Relaxed structures from a DFT study of a free-standing (0001) film of 5 cation layers cut from layered hexagonal (P63/mmc) AlN; indexed on a 3.3 × 3.3 × 4.1 Å cell, bare

They can include metastable forms, forms that only their symmetry keeps from distorting, and reference structures, such as a clean host or a free molecule. Many lattices were held, and may come from another functional. Learned potentials proposed many of the starting structures, and made any amorphous part.

A film (5 Al and 5 N atoms), relaxed in r2SCAN+rVV10:
10
Lattice="3.2885 0 0 1.6442 2.8479 0 0 0 22.3" pbc="T T F"
N 3.287 1.895 6.985
Al 1.643 0.946 7.076
N 1.643 0.946 9.095
Al 3.287 1.896 9.079
Al 1.643 0.946 11.15
N 3.288 1.896 11.15
N 1.643 0.946 13.206
Al 3.288 1.896 13.221
Al 1.643 0.946 15.224
N 3.288 1.896 15.315
